Relaxed structures from a DFT study of an adatom of Al on free-standing monolayer GaSe

They can include metastable forms and reference structures, such as a clean host or a free molecule. Learned potentials proposed many of the starting structures, and made any amorphous part.

A slab (AlGa72Se72, charge +2, net moment 1 μB), relaxed in rev-vdW-DF2:
145
Lattice="22.7553 0 0 -11.3777 19.7067 0 0 0 21" pbc="T T F"
Se 0.019 2.201 7.414
Se 18.941 2.201 7.413
Se -1.898 5.518 7.406
Se -9.445 18.59 7.408
Se 5.649 18.59 7.408
Se 9.48 18.588 7.412
Se 3.812 2.191 7.457
Se 7.589 2.191 7.455
Se 11.372 2.191 7.456
Se 15.148 2.191 7.457
Se 1.907 5.491 7.457
Se 5.696 5.479 7.457
Se 9.48 5.476 7.457
Se 13.264 5.479 7.457
Se 17.054 5.492 7.457
Se -3.798 8.77 7.451
Se 0.003 8.769 7.451
Se 3.795 8.762 7.455
Se 7.586 8.758 7.457
Se 11.374 8.758 7.457
Se 15.165 8.762 7.455
Se -5.691 12.043 7.455
Se -1.898 12.046 7.452
Se 1.896 12.043 7.456
Se 5.687 12.038 7.456
Se 9.48 12.034 7.458
Se 13.273 12.038 7.456
Se -7.579 15.318 7.451
Se -3.792 15.326 7.452
Se -0.003 15.326 7.453
Se 3.784 15.319 7.451
Se 7.574 15.308 7.458
Se 11.386 15.308 7.459
Se -5.679 18.61 7.452
Se -1.897 18.613 7.456
Se 1.884 18.61 7.452
Ga -1.898 3.323 8.499
Ga -11.347 19.687 8.501
Ga 7.551 19.688 8.5
Ga 7.594 0.004 8.639
Ga 11.367 0.004 8.639
Ga 1.919 3.298 8.579
Ga 5.717 3.3 8.64
Ga 9.48 3.292 8.641
Ga 13.243 3.3 8.641
Ga 17.041 3.298 8.579
Ga -3.799 6.593 8.62
Ga 0.005 6.593 8.62
Ga 3.819 6.587 8.64
Ga 7.594 6.575 8.643
Ga 11.366 6.575 8.643
Ga 15.141 6.587 8.641
Ga 5.694 9.849 8.641
Ga 9.48 9.842 8.644
Ga 13.266 9.849 8.641
Ga -1.898 9.865 8.633
Ga 1.903 9.86 8.639
Ga 17.057 9.86 8.638
Ga -3.793 13.138 8.636
Ga -0.002 13.138 8.637
Ga 3.789 13.128 8.639
Ga 7.582 13.105 8.642
Ga 11.377 13.105 8.642
Ga 15.171 13.128 8.639
Ga -9.465 16.405 8.622
Ga -5.681 16.416 8.634
Ga -1.897 16.421 8.637
Ga 1.885 16.417 8.634
Ga 5.67 16.405 8.622
Ga 9.48 16.394 8.579
Ga -7.563 19.7 8.621
Ga 3.767 19.7 8.621
Ga -1.898 3.398 10.949
Ga -11.283 19.649 10.951
Ga 7.488 19.65 10.951
Ga 3.821 -0.002 11.081
Ga 7.594 0.003 11.098
Ga 11.366 0.003 11.098
Ga 15.138 -0.001 11.081
Ga 5.733 3.304 11.101
Ga 9.48 3.293 11.101
Ga 13.227 3.304 11.102
Ga 2.072 3.387 11.053
Ga 16.888 3.387 11.053
Ga -3.807 6.597 11.08
Ga 0.012 6.596 11.08
Ga 3.831 6.599 11.101
Ga 7.596 6.576 11.103
Ga 11.364 6.576 11.103
Ga 15.129 6.599 11.101
Ga 5.695 9.849 11.101
Ga 9.48 9.839 11.104
Ga 13.265 9.849 11.101
Ga -1.898 9.864 11.092
Ga 1.903 9.86 11.098
Ga 17.057 9.86 11.098
Ga -3.793 13.139 11.096
Ga -0.003 13.139 11.096
Ga 3.789 13.128 11.098
Ga 7.578 13.089 11.103
Ga 11.382 13.089 11.103
Ga 15.171 13.128 11.098
Ga 9.48 16.218 11.053
Ga -9.465 16.397 11.082
Ga -5.681 16.417 11.093
Ga -1.897 16.421 11.096
Ga 1.886 16.417 11.093
Ga 5.671 16.397 11.082
Se -0.028 2.175 12.134
Se 18.988 2.175 12.135
Se 9.48 18.642 12.139
Se 3.817 2.187 12.283
Se 7.594 2.188 12.292
Se 11.367 2.188 12.292
Se 15.144 2.188 12.284
Se -1.897 5.471 12.258
Se 1.905 5.497 12.283
Se 5.698 5.48 12.292
Se 9.48 5.475 12.291
Se 13.262 5.48 12.292
Se 17.055 5.497 12.283
Se -3.794 8.759 12.277
Se -0.002 8.758 12.277
Se 3.795 8.767 12.291
Se 7.585 8.758 12.291
Se 11.376 8.758 12.291
Se 15.165 8.768 12.291
Se -5.688 12.044 12.283
Se -1.898 12.043 12.281
Se 1.893 12.044 12.283
Se 5.681 12.035 12.292
Se 9.48 12.031 12.293
Se 13.279 12.035 12.292
Se -7.586 15.327 12.279
Se -3.794 15.328 12.281
Se -0.001 15.328 12.281
Se 3.791 15.328 12.278
Se 7.569 15.307 12.285
Se 11.391 15.308 12.284
Se -9.486 18.614 12.259
Se -5.69 18.612 12.277
Se -1.898 18.61 12.284
Se 1.895 18.612 12.278
Se 5.691 18.614 12.258
Al 20.858 1.095 13.594

A slab (AlGa72Se72, charge +1), relaxed in rev-vdW-DF2:
145
Lattice="22.7553 0 0 -11.3777 19.7067 0 0 0 21" pbc="T T F"
Se 0 2.227 7.106
Se 3.806 2.198 7.142
Se 18.949 2.197 7.145
Se 11.377 15.311 7.142
Se -9.449 18.593 7.105
Se 9.449 18.593 7.106
Se 7.592 2.191 7.166
Se 11.378 2.19 7.169
Se 15.164 2.191 7.167
Se -1.901 5.486 7.161
Se 1.901 5.487 7.16
Se 5.693 5.479 7.166
Se 9.483 5.475 7.168
Se 13.273 5.475 7.168
Se 17.062 5.479 7.167
Se -3.794 8.761 7.17
Se 0 8.763 7.168
Se 3.794 8.762 7.17
Se 7.585 8.759 7.169
Se 11.378 8.756 7.168
Se 15.17 8.758 7.169
Se -5.687 12.04 7.169
Se -1.896 12.043 7.171
Se 1.896 12.043 7.171
Se 5.687 12.041 7.17
Se 9.479 12.037 7.166
Se 13.276 12.036 7.166
Se -7.576 15.317 7.159
Se -3.788 15.325 7.167
Se 0 15.327 7.171
Se 3.789 15.325 7.168
Se 7.577 15.317 7.16
Se -5.675 18.609 7.159
Se -1.892 18.611 7.169
Se 1.894 18.612 7.17
Se 5.676 18.61 7.161
Ga 0 0 8.159
Ga 3.806 0.006 8.301
Ga 7.597 0.004 8.346
Ga 15.159 0.004 8.348
Ga 18.951 0.006 8.305
Ga 1.908 3.292 8.303
Ga 5.703 3.293 8.339
Ga 9.488 3.289 8.349
Ga 13.268 3.289 8.35
Ga 17.052 3.293 8.341
Ga 20.848 3.292 8.305
Ga 0 6.578 8.34
Ga 3.802 6.577 8.347
Ga 7.592 6.572 8.349
Ga 15.163 6.572 8.35
Ga 18.954 6.576 8.348
Ga 9.482 9.846 8.349
Ga 13.273 9.845 8.349
Ga 7.583 13.126 8.347
Ga 11.378 13.121 8.339
Ga 15.173 13.126 8.346
Ga -5.681 16.418 8.338
Ga 5.681 16.418 8.34
Ga 9.481 16.408 8.304
Ga 13.275 16.408 8.301
Ga 11.378 0.003 8.351
Ga 11.378 6.569 8.35
Ga -1.897 9.856 8.351
Ga 1.897 9.856 8.351
Ga 5.691 9.852 8.351
Ga 17.064 9.852 8.352
Ga -3.791 13.135 8.35
Ga 0 13.138 8.352
Ga 3.791 13.136 8.351
Ga -1.893 16.422 8.35
Ga 1.894 16.422 8.351
Ga -0.001 0.001 10.594
Ga 3.852 0.042 10.763
Ga 7.599 0.006 10.805
Ga 11.378 0.003 10.81
Ga 15.158 0.006 10.807
Ga 18.907 0.04 10.767
Ga 1.96 3.312 10.765
Ga 5.72 3.303 10.8
Ga 9.49 3.29 10.808
Ga 13.266 3.29 10.809
Ga 17.036 3.302 10.802
Ga 20.796 3.312 10.767
Ga 0 6.574 10.797
Ga 3.804 6.577 10.806
Ga 7.594 6.574 10.808
Ga 11.378 6.569 10.809
Ga 15.161 6.573 10.809
Ga 18.952 6.577 10.807
Ga 9.482 9.843 10.808
Ga 13.274 9.843 10.808
Ga -1.897 9.855 10.809
Ga 1.897 9.855 10.809
Ga 5.692 9.852 10.81
Ga 17.064 9.852 10.81
Ga -3.792 13.136 10.809
Ga 0 13.138 10.81
Ga 3.792 13.136 10.809
Ga 7.584 13.124 10.806
Ga 11.378 13.101 10.8
Ga 15.172 13.123 10.805
Ga 13.267 16.35 10.763
Ga -5.684 16.419 10.795
Ga -1.894 16.422 10.809
Ga 1.895 16.422 10.809
Ga 5.684 16.42 10.797
Ga 9.489 16.353 10.765
Se 0.002 2.154 11.881
Se -9.51 18.628 11.874
Se 9.513 18.629 11.881
Se 3.807 2.198 11.979
Se 7.591 2.192 11.989
Se 11.378 2.19 11.993
Se 15.165 2.192 11.99
Se 18.949 2.198 11.982
Se -1.895 5.465 11.979
Se 1.896 5.465 11.978
Se 5.694 5.478 11.989
Se 9.483 5.475 11.992
Se 13.272 5.475 11.992
Se 17.062 5.478 11.99
Se -3.792 8.758 11.992
Se 0 8.752 11.988
Se 3.792 8.758 11.992
Se 7.586 8.758 11.993
Se 11.378 8.757 11.992
Se 15.17 8.758 11.993
Se -5.689 12.044 11.992
Se -1.897 12.043 11.991
Se 1.897 12.043 11.991
Se 5.69 12.044 11.992
Se 9.48 12.037 11.989
Se 13.275 12.037 11.989
Se -7.592 15.332 11.977
Se -3.798 15.331 11.987
Se 0 15.328 11.991
Se 3.798 15.33 11.988
Se 7.593 15.333 11.978
Se 11.378 15.311 11.98
Se -5.696 18.615 11.977
Se -1.897 18.612 11.991
Se 1.897 18.612 11.992
Se 5.697 18.615 11.979
Al -11.356 19.695 13.895

A slab (AlGa72Se72, net moment 1 μB), relaxed in rev-vdW-DF2:
145
Lattice="22.7553 0 0 -11.3777 19.7067 0 0 0 21" pbc="T T F"
Se 0.004 2.192 7.141
Se 3.802 2.184 7.161
Se 7.593 2.184 7.167
Se 11.382 2.186 7.18
Se 15.161 2.185 7.183
Se 18.95 2.191 7.161
Se -1.9 5.49 7.152
Se 1.897 5.485 7.161
Se 5.695 5.477 7.163
Se 9.489 5.475 7.171
Se 13.277 5.474 7.187
Se 17.062 5.481 7.184
Se -3.797 8.762 7.187
Se -0.001 8.766 7.178
Se 3.793 8.768 7.167
Se 7.59 8.764 7.172
Se 11.382 8.761 7.183
Se 15.17 8.759 7.19
Se -5.691 12.042 7.194
Se -1.898 12.046 7.187
Se 1.895 12.048 7.182
Se 5.689 12.048 7.18
Se 9.483 12.045 7.187
Se 13.275 12.043 7.191
Se -7.584 15.322 7.188
Se -3.791 15.324 7.187
Se -0.002 15.326 7.186
Se 3.788 15.325 7.188
Se 7.577 15.321 7.183
Se 11.382 15.319 7.184
Se -9.469 18.6 7.153
Se -5.683 18.607 7.178
Se -1.892 18.608 7.182
Se 1.892 18.609 7.188
Se 5.669 18.6 7.162
Se 9.477 18.6 7.164
Ga -1.893 3.297 8.29
Ga 1.906 3.29 8.316
Ga 5.701 3.288 8.339
Ga 17.055 3.289 8.342
Ga 0.002 6.575 8.341
Ga 3.802 6.578 8.338
Ga 7.591 6.572 8.343
Ga 9.479 16.408 8.342
Ga -11.364 19.703 8.292
Ga -7.578 19.704 8.342
Ga 7.569 19.698 8.298
Ga 7.59 0 8.355
Ga 11.372 0.001 8.365
Ga 9.483 3.286 8.351
Ga 13.264 3.287 8.365
Ga -3.794 6.575 8.355
Ga 11.375 6.572 8.359
Ga 15.164 6.575 8.37
Ga 9.483 9.85 8.359
Ga -1.897 9.859 8.363
Ga 1.9 9.857 8.354
Ga 5.691 9.854 8.351
Ga 13.273 9.853 8.369
Ga 17.063 9.854 8.372
Ga -3.793 13.137 8.37
Ga -0.002 13.138 8.366
Ga 3.791 13.132 8.364
Ga 7.583 13.128 8.365
Ga 11.38 13.129 8.37
Ga 15.17 13.134 8.372
Ga -9.476 16.418 8.355
Ga -5.684 16.419 8.363
Ga -1.897 16.419 8.366
Ga 1.889 16.418 8.369
Ga 5.681 16.414 8.359
Ga 3.782 19.704 8.36
Ga -1.886 3.331 10.745
Ga -11.333 19.692 10.746
Ga 7.53 19.674 10.748
Ga 3.804 0.004 10.804
Ga 7.586 0.002 10.814
Ga 11.369 0.001 10.824
Ga 1.969 3.326 10.784
Ga 5.707 3.291 10.8
Ga 9.477 3.288 10.812
Ga 13.25 3.291 10.826
Ga 16.983 3.33 10.809
Ga -3.799 6.578 10.816
Ga 0.01 6.577 10.803
Ga 3.808 6.581 10.8
Ga 7.589 6.571 10.803
Ga 11.37 6.572 10.818
Ga 15.155 6.582 10.83
Ga 5.69 9.848 10.811
Ga 9.48 9.845 10.818
Ga -1.895 9.855 10.823
Ga 1.899 9.853 10.814
Ga 13.271 9.851 10.83
Ga 17.064 9.853 10.831
Ga -3.792 13.138 10.83
Ga -0.002 13.135 10.826
Ga 3.79 13.129 10.824
Ga 7.579 13.113 10.826
Ga 11.382 13.118 10.831
Ga 15.169 13.135 10.832
Ga 9.48 16.327 10.81
Ga -9.476 16.412 10.817
Ga -5.686 16.422 10.824
Ga -1.899 16.421 10.826
Ga 1.889 16.418 10.829
Ga 5.677 16.406 10.821
Ga 3.773 19.705 10.821
Se -0.005 2.188 11.941
Se 18.976 2.182 11.927
Se 9.48 18.626 11.93
Se 3.805 2.195 11.988
Se 7.585 2.191 11.993
Se 11.365 2.191 12.004
Se 15.151 2.187 12.009
Se -1.892 5.467 11.988
Se 1.907 5.482 11.987
Se 5.692 5.476 11.984
Se 9.476 5.476 11.993
Se 13.266 5.477 12.005
Se 17.063 5.487 12.011
Se -3.791 8.755 12.006
Se 0.003 8.753 11.996
Se 3.794 8.757 11.993
Se 7.584 8.752 11.993
Se 11.373 8.756 12.004
Se 15.168 8.762 12.014
Se -5.689 12.042 12.01
Se -1.896 12.04 12.007
Se 1.894 12.036 12.003
Se 5.684 12.031 12.003
Se 9.48 12.034 12.005
Se 13.276 12.039 12.014
Se -7.587 15.33 12.006
Se -3.795 15.328 12.008
Se -0.005 15.324 12.007
Se 3.79 15.321 12.005
Se 7.573 15.312 12.009
Se 11.387 15.318 12.012
Se -9.485 18.619 11.99
Se -5.691 18.617 11.997
Se -1.903 18.612 12.003
Se 1.89 18.612 12.006
Se 5.684 18.609 11.998
Al 20.828 1.079 13.859

A slab (AlGa72Se72, charge -1), relaxed in rev-vdW-DF2:
145
Lattice="22.7553 0 0 -11.3777 19.7067 0 0 0 21" pbc="T T F"
Se 18.955 2.307 7.009
Se 5.599 18.56 6.985
Se 15.152 2.196 7.115
Se 13.248 5.482 7.131
Se 17.044 5.534 7.111
Se 15.155 8.791 7.132
Se 3.752 2.159 7.233
Se 7.547 2.174 7.21
Se 11.347 2.184 7.153
Se 1.871 5.433 7.227
Se 5.659 5.448 7.211
Se -1.897 5.496 7.169
Se 9.45 5.463 7.176
Se 3.783 8.735 7.208
Se 7.567 8.742 7.195
Se -3.789 8.789 7.151
Se 0.009 8.761 7.186
Se 11.358 8.76 7.167
Se 1.911 12.04 7.192
Se 5.696 12.036 7.201
Se 9.469 12.036 7.185
Se -5.686 12.06 7.17
Se -1.882 12.052 7.175
Se 13.267 12.067 7.165
Se -7.573 15.326 7.161
Se -3.788 15.333 7.192
Se 0.008 15.326 7.172
Se 3.805 15.313 7.174
Se -5.705 18.602 7.199
Se -1.908 18.611 7.184
Se 1.876 18.611 7.155
Se 9.402 18.619 7.167
Se -0.056 2.127 7.273
Se 7.641 15.343 7.292
Se 11.314 15.371 7.314
Se -9.536 18.627 7.334
Ga 18.784 0.095 8.21
Ga 11.378 -0.002 8.345
Ga 13.263 3.283 8.303
Ga 17.07 3.316 8.251
Ga -3.805 6.589 8.316
Ga 11.36 6.561 8.332
Ga 15.147 6.594 8.3
Ga -5.697 9.863 8.326
Ga -1.892 9.86 8.349
Ga 13.262 9.868 8.327
Ga 1.911 16.425 8.34
Ga 5.689 16.466 8.331
Ga 3.823 19.691 8.281
Ga 1.833 3.229 8.411
Ga 5.643 3.257 8.398
Ga 9.461 3.27 8.355
Ga 20.803 3.292 8.362
Ga 3.761 6.54 8.392
Ga 7.559 6.55 8.371
Ga -0.018 6.569 8.372
Ga 5.677 9.844 8.378
Ga 9.467 9.849 8.361
Ga 1.896 9.854 8.374
Ga -3.783 13.139 8.353
Ga 0.013 13.143 8.359
Ga 3.804 13.143 8.373
Ga 7.589 13.13 8.396
Ga 11.363 13.133 8.366
Ga -7.587 13.151 8.352
Ga -9.458 16.396 8.385
Ga -5.695 16.418 8.375
Ga -1.882 16.422 8.359
Ga -7.587 19.685 8.442
Ga -3.807 19.685 8.378
Ga 9.45 16.574 8.534
Ga 11.242 19.643 8.577
Ga 19.153 0.234 10.63
Ga 17.04 3.346 10.712
Ga 3.943 19.701 10.746
Ga 11.436 -0.001 10.801
Ga 9.469 3.267 10.812
Ga 13.268 3.276 10.759
Ga 20.778 3.375 10.836
Ga 7.56 6.543 10.828
Ga 11.366 6.55 10.789
Ga -0.014 6.578 10.829
Ga 15.148 6.592 10.755
Ga 18.935 6.612 10.774
Ga 5.675 9.836 10.837
Ga 9.471 9.83 10.82
Ga 13.282 9.832 10.784
Ga -5.694 9.862 10.784
Ga -1.887 9.862 10.808
Ga 1.903 9.864 10.831
Ga 11.416 13.019 10.813
Ga -7.567 13.135 10.815
Ga -3.768 13.134 10.809
Ga 7.602 13.115 10.846
Ga 0.027 13.15 10.817
Ga 3.826 13.163 10.831
Ga -9.404 16.39 10.82
Ga -5.665 16.406 10.841
Ga -1.857 16.423 10.816
Ga 1.943 16.437 10.798
Ga 5.761 16.494 10.794
Ga -3.762 19.682 10.838
Ga 21.673 0.087 10.877
Ga 1.794 3.175 10.866
Ga 5.638 3.25 10.858
Ga 3.75 6.526 10.85
Ga -7.526 19.653 10.899
Ga 9.557 16.488 11.047
Se -9.549 18.627 11.794
Se 15.18 2.2 11.899
Se 13.273 5.466 11.944
Se 17.026 5.522 11.928
Se 1.995 18.636 11.941
Se 5.908 18.699 11.903
Se -0.17 2.173 12.024
Se 7.578 2.173 12.004
Se 11.388 2.191 11.972
Se 18.852 2.324 11.977
Se 1.846 5.422 12.01
Se 5.668 5.452 12.021
Se 9.476 5.459 11.987
Se -1.944 5.564 12.001
Se 3.777 8.735 12.012
Se 7.577 8.733 12.004
Se 11.384 8.736 11.97
Se -3.804 8.788 11.97
Se 0.003 8.777 12.002
Se 15.17 8.756 11.963
Se -5.669 12.036 11.977
Se -1.872 12.049 11.99
Se 5.692 12.023 12.018
Se 9.495 12 12.023
Se 13.319 11.984 11.999
Se 1.92 12.062 12.001
Se 11.474 15.188 11.983
Se -7.535 15.29 12.041
Se -3.75 15.316 11.992
Se 0.045 15.34 11.989
Se 7.579 15.296 12.013
Se 3.848 15.373 11.975
Se -1.833 18.61 11.994
Se 3.752 2.153 12.053
Se -5.613 18.573 12.059
Se 9.908 18.21 12.776
Al 12.15 17.443 14.015
